Relaxed crystal structures

RbYO2 (I-42d), relaxed in r2SCAN:
{"group": "I-42d", "cell": {"a": 6.231, "c": 9.002}, "sites": [["Y", "4a", 0, 0, 0], ["Rb", "4b", 0, 0, 0.5], ["O", "8d", 0.1516, 0.25, 0.125]]}

RbLaO2 (P63/mmc), relaxed in r2SCAN:
{"group": "P6_3/mmc", "cell": {"a": 3.731, "c": 13.103}, "sites": [["La", "2a", 0, 0, 0], ["Rb", "2d", "1/3", "2/3", 0.75], ["O", "4f", "1/3", "2/3", 0.0912]]}
